Relaxed structures: I-42d ZnSnAs2(110) on P42/mnm MgF2(101)

2 cells of ZnSnAs2(110) on 4 of MgF2(101), with [1-1-1] along [1-1-1]; the film is strained by +4.3% and −0.3% in the plane and −0.8% along its normal. The learned potential PET-MAD placed the film on the substrate, for up to three pairs of terminations. DFT then relaxed up to 6 Å on each side of the interface, with the rest of the substrate held and the rest of the film rigid, and the same atoms of each slab alone.

The interface (44 As, 128 F, 64 Mg, 22 Sn and 22 Zn atoms), relaxed in r2SCAN+rVV10:
280
Lattice="4.5863 5.495 0 -9.1727 10.99 0 0 0 56" pbc="T T F"
F 0.908 2.258 6.877
F -3.205 5.004 6.875
F 1.381 5.004 6.875
F -3.678 7.753 6.877
F 0.908 7.753 6.877
F -7.792 10.499 6.875
F -3.205 10.499 6.875
F -3.678 13.248 6.877
Mg 0.13 0.723 7.665
Mg -2.424 3.471 7.664
Mg 2.162 3.471 7.664
Mg -4.457 6.218 7.665
Mg 0.13 6.218 7.665
Mg -7.01 8.966 7.664
Mg -2.424 8.966 7.664
Mg -4.457 11.713 7.665
F -1.399 1.837 8.33
F -0.896 4.584 8.332
F 3.69 4.585 8.332
F -5.986 7.332 8.33
F -1.399 7.332 8.33
F -5.483 10.079 8.332
F -0.896 10.079 8.332
F -5.986 12.827 8.33
F 1.39 3.345 9.455
F -3.684 6.093 9.455
F 0.902 6.093 9.455
F -3.196 8.84 9.455
F 1.39 8.84 9.455
F -8.271 11.588 9.455
F -3.684 11.588 9.455
F -3.196 14.335 9.455
Mg -0.021 4.497 10.165
Mg -2.273 7.245 10.165
Mg 2.314 7.245 10.165
Mg -4.607 9.992 10.165
Mg -0.021 9.992 10.165
Mg -6.859 12.74 10.165
Mg -2.273 12.74 10.165
Mg -4.607 15.487 10.165
F -0.897 2.903 10.93
F -1.395 5.651 10.93
F 3.191 5.651 10.93
F -5.484 8.398 10.93
F -0.897 8.398 10.93
F -5.982 11.146 10.93
F -1.395 11.146 10.93
F -5.484 13.893 10.93
F 1.388 1.682 11.94
F -3.681 4.429 11.94
F 0.905 4.429 11.94
F -3.198 7.177 11.94
F 1.388 7.177 11.94
F -8.268 9.924 11.94
F -3.681 9.924 11.94
F -3.198 12.672 11.94
Mg 0 2.84 12.705
Mg -2.293 5.588 12.705
Mg 2.293 5.588 12.705
Mg -4.586 8.335 12.705
Mg 0 8.335 12.705
Mg -6.879 11.083 12.705
Mg -2.293 11.083 12.705
Mg -4.586 13.831 12.705
F -0.905 1.252 13.469
F -1.388 3.999 13.469
F 3.198 3.999 13.469
F -5.491 6.747 13.469
F -0.905 6.747 13.469
F -5.975 9.494 13.469
F -1.388 9.494 13.469
F -5.491 12.242 13.469
F 0.905 2.762 14.466
F -3.198 5.51 14.466
F 1.388 5.51 14.466
F -3.681 8.257 14.466
F 0.905 8.257 14.466
F -7.784 11.005 14.466
F -3.198 11.005 14.466
F -3.681 13.752 14.466
Mg 0 1.173 15.231
Mg -2.293 3.921 15.231
Mg 2.293 3.921 15.231
Mg -4.586 6.668 15.231
Mg 0 6.668 15.231
Mg -6.879 9.416 15.231
Mg -2.293 9.416 15.231
Mg -4.586 12.163 15.231
F -1.388 2.332 15.995
F -0.905 5.08 15.995
F 3.681 5.08 15.995
F -5.975 7.827 15.995
F -1.388 7.827 15.995
F -5.491 10.575 15.995
F -0.905 10.575 15.995
F -5.975 13.322 15.995
F 0.905 1.095 16.992
F -3.198 3.843 16.992
F 1.388 3.842 16.992
F -3.681 6.59 16.992
F 0.905 6.59 16.992
F -7.784 9.338 16.992
F -3.198 9.338 16.992
F -3.682 12.085 16.992
Mg 0 5.001 17.757
Mg -2.293 7.749 17.757
Mg 2.293 7.749 17.757
Mg -4.586 10.496 17.757
Mg 0 10.496 17.757
Mg -6.879 13.244 17.757
Mg -2.293 13.244 17.757
Mg -4.586 15.991 17.757
F -0.905 3.413 18.522
F -1.388 6.16 18.522
F 3.198 6.16 18.522
F -5.491 8.908 18.522
F -0.905 8.907 18.522
F -5.975 11.655 18.522
F -1.388 11.655 18.522
F -5.491 14.403 18.522
F 1.388 2.175 19.518
F -3.682 4.923 19.518
F 0.905 4.923 19.518
F -3.198 7.67 19.518
F 1.388 7.67 19.518
F -8.268 10.418 19.518
F -3.682 10.418 19.518
F -3.198 13.165 19.518
Mg 0 3.334 20.283
Mg -2.293 6.082 20.283
Mg 2.293 6.082 20.283
Mg -4.586 8.829 20.283
Mg 0 8.829 20.283
Mg -6.879 11.577 20.283
Mg -2.293 11.577 20.283
Mg -4.586 14.324 20.283
F -0.884 1.722 21.017
F -1.411 4.481 21.045
F 3.172 4.469 21.004
F -5.445 12.695 21.02
F -5.481 7.238 21.079
F -0.903 7.247 21.069
F -5.985 9.973 21.06
F -1.409 9.975 21.084
F 0.863 3.276 22.049
F 1.404 6.039 22.05
F -3.187 6.024 22.07
F -3.696 8.772 22.094
F 0.878 8.803 22.068
F -7.749 11.515 22.065
F -3.176 11.499 22.091
F -3.694 14.242 22.084
Mg -0.017 1.658 22.785
Mg -2.303 4.431 22.84
Mg 2.282 4.411 22.755
Mg 0.02 7.217 22.84
Mg -6.884 9.904 22.833
Mg -4.586 12.615 22.819
Mg -4.548 7.168 22.865
Mg -2.326 9.905 22.906
F 3.738 5.496 23.448
F -6.066 13.72 23.406
F -1.427 2.805 23.505
F -0.876 5.593 23.511
F -5.962 8.311 23.614
F -5.456 11.004 23.602
F -0.902 11.071 23.598
F -1.388 8.346 23.665
F 0.788 1.58 24.588
F 1.5 4.385 24.563
F 0.939 7.136 24.616
F -3.126 4.37 24.705
F -3.632 7.069 24.687
F -7.725 9.828 24.664
F -3.761 12.565 24.677
F -3.25 9.805 24.812
Mg 0.002 5.474 25.237
Mg -6.869 13.647 25.171
Mg 4.455 5.387 25.265
Mg -2.271 13.634 25.333
Mg -2.101 2.738 25.372
Mg -0.074 10.96 25.365
Mg -2.13 8.181 25.523
Mg -4.755 10.976 25.468
F -5.418 14.691 25.816
F -0.596 3.826 25.911
F 3.131 6.55 25.992
F -6.266 12.069 26.014
F -1.343 12.197 26.124
F -1.186 6.627 26.154
F -0.858 9.467 26.246
F -5.722 9.38 26.409
As -3.469 7.386 28.173
As -2.373 3.412 28.261
As -4.322 11.731 28.284
As 3.512 4.681 28.38
Sn -5.18 9.339 28.637
Zn -4.099 5.024 28.821
Zn -6.12 13.257 28.874
Sn 1.713 6.518 28.951
As 1.086 2.033 30.326
Zn -0.962 3.54 30.304
Sn -2.068 7.747 30.374
As -1.295 10.268 30.412
Zn -3.2 11.888 30.42
As -6.921 8.725 30.515
Sn -4.291 16.017 30.545
As -0.174 5.881 30.579
As -2.328 3.198 32.378
As -4.634 11.482 32.392
Zn 1.379 6.369 32.514
Zn -5.468 9.124 32.501
Sn 0.268 10.482 32.505
Sn -6.628 13.268 32.504
As 3.336 4.785 32.639
As -3.523 7.508 32.561
Sn -0.891 3.623 34.546
As -0.101 6.136 34.455
Zn -2.054 7.748 34.537
As -6.98 8.883 34.455
Sn -3.185 11.866 34.546
Zn -4.347 15.99 34.537
As 1.103 1.829 34.638
As -1.19 10.071 34.638
As 3.398 4.573 36.502
As -3.482 7.321 36.502
Sn 1.404 6.369 36.595
Sn -5.476 9.117 36.595
Zn 0.24 10.494 36.603
Zn -6.64 13.241 36.603
As -2.396 3.389 36.686
As -4.689 11.632 36.686
As 1.046 2.014 38.559
Zn -0.907 3.626 38.642
As -1.248 10.257 38.559
Zn -3.2 11.869 38.642
As -0.044 5.95 38.742
Sn -2.038 7.744 38.651
As -6.923 8.697 38.742
Sn -4.331 15.987 38.651
As -2.335 3.2 40.607
As -4.628 11.442 40.607
Zn 1.386 6.372 40.708
Zn -5.493 9.12 40.708
Sn 0.257 10.491 40.699
Sn -6.622 13.238 40.699
As 3.337 4.763 40.79
As -3.543 7.51 40.79
As -0.101 6.136 42.663
Zn -2.054 7.748 42.746
As -6.98 8.883 42.663
Zn -4.347 15.99 42.746
As 1.103 1.829 42.847
Sn -0.891 3.623 42.755
As -1.19 10.071 42.847
Sn -3.185 11.866 42.755
As 3.403 4.575 44.692
As -3.476 7.323 44.692
Sn 1.405 6.363 44.799
Sn -5.475 9.11 44.799
Zn 0.249 10.496 44.793
Zn -6.631 13.244 44.793
As -2.381 3.388 44.91
As -4.674 11.63 44.91
As 1.004 2.051 46.754
As -1.289 10.293 46.754
As -0.061 5.932 46.939
Sn -2.02 7.761 46.858
As -6.941 8.679 46.939
Sn -4.313 16.003 46.858
Zn -0.996 3.622 46.973
Zn -3.289 11.864 46.973
Zn 1.757 6.543 48.44
Zn -5.122 9.29 48.44
Sn -3.933 5.024 48.461
Sn -6.226 13.267 48.461
As -2.182 3.298 49.125
As 3.473 4.777 49.067
As -3.407 7.525 49.067
As -4.475 11.541 49.125

The strained slab of I-42d ZnSnAs2(110) alone (44 As, 22 Sn and 22 Zn atoms), relaxed in r2SCAN+rVV10:
88
Lattice="4.5863 5.495 0 -9.1727 10.99 0 0 0 34.56" pbc="T T F"
As -2.205 3.425 6.799
As -3.392 7.393 6.849
As -4.497 11.667 6.801
As 3.486 4.646 6.852
Zn -3.921 5.028 7.504
Sn 1.758 6.55 7.485
Sn -5.119 9.296 7.486
Zn -6.213 13.27 7.506
As 1.04 2.02 8.986
Zn -0.98 3.559 8.958
As -1.253 10.262 8.985
Zn -3.273 11.802 8.959
Sn -2.029 7.745 9.054
Sn -4.321 15.987 9.055
As -0.105 5.896 9.17
As -6.983 8.643 9.17
As -2.347 3.203 11.012
As -4.64 11.445 11.013
Zn 1.394 6.349 11.142
Zn -5.485 9.096 11.143
Sn 0.247 10.489 11.13
Sn -6.632 13.236 11.13
As 3.353 4.757 11.209
As -3.526 7.504 11.209
As -0.111 6.124 13.081
As -6.991 8.871 13.081
Sn -0.902 3.611 13.172
Zn -2.064 7.736 13.163
Sn -3.195 11.854 13.172
Zn -4.357 15.979 13.163
As 1.092 1.817 13.264
As -1.201 10.059 13.264
As 3.387 4.561 15.128
As -3.492 7.309 15.128
Sn 1.393 6.358 15.221
Sn -5.486 9.105 15.221
Zn 0.229 10.482 15.229
Zn -6.65 13.229 15.229
As -2.406 3.377 15.312
As -4.7 11.62 15.312
As 1.035 2.002 17.185
As -1.258 10.245 17.185
Zn -0.918 3.615 17.268
Sn -2.049 7.732 17.277
Zn -3.211 11.857 17.268
Sn -4.342 15.975 17.277
As -0.054 5.938 17.368
As -6.934 8.686 17.368
As -2.345 3.188 19.233
As -4.639 11.43 19.233
Zn 1.376 6.361 19.334
Zn -5.503 9.108 19.334
Sn 0.247 10.479 19.325
Sn -6.633 13.226 19.325
As 3.326 4.751 19.416
As -3.553 7.499 19.416
As -0.111 6.124 21.289
As -6.991 8.871 21.289
Sn -0.902 3.611 21.381
Zn -2.064 7.736 21.372
Sn -3.195 11.854 21.381
Zn -4.357 15.979 21.372
As 1.092 1.817 21.473
As -1.201 10.059 21.473
As 3.393 4.563 23.318
As -3.487 7.311 23.318
Sn 1.394 6.351 23.425
Sn -5.485 9.099 23.425
Zn 0.239 10.485 23.419
Zn -6.641 13.232 23.419
As -2.391 3.376 23.536
As -4.685 11.618 23.536
As 0.993 2.039 25.38
As -1.3 10.281 25.38
Sn -2.03 7.749 25.484
Sn -4.323 15.992 25.484
Zn -1.006 3.61 25.599
As -0.072 5.92 25.565
As -6.951 8.668 25.565
Zn -3.299 11.852 25.599
Sn -3.944 5.012 27.087
Zn 1.747 6.531 27.066
Zn -5.133 9.278 27.066
Sn -6.237 13.255 27.087
As 3.462 4.766 27.693
As -3.417 7.513 27.693
As -2.192 3.287 27.751
As -4.486 11.529 27.751
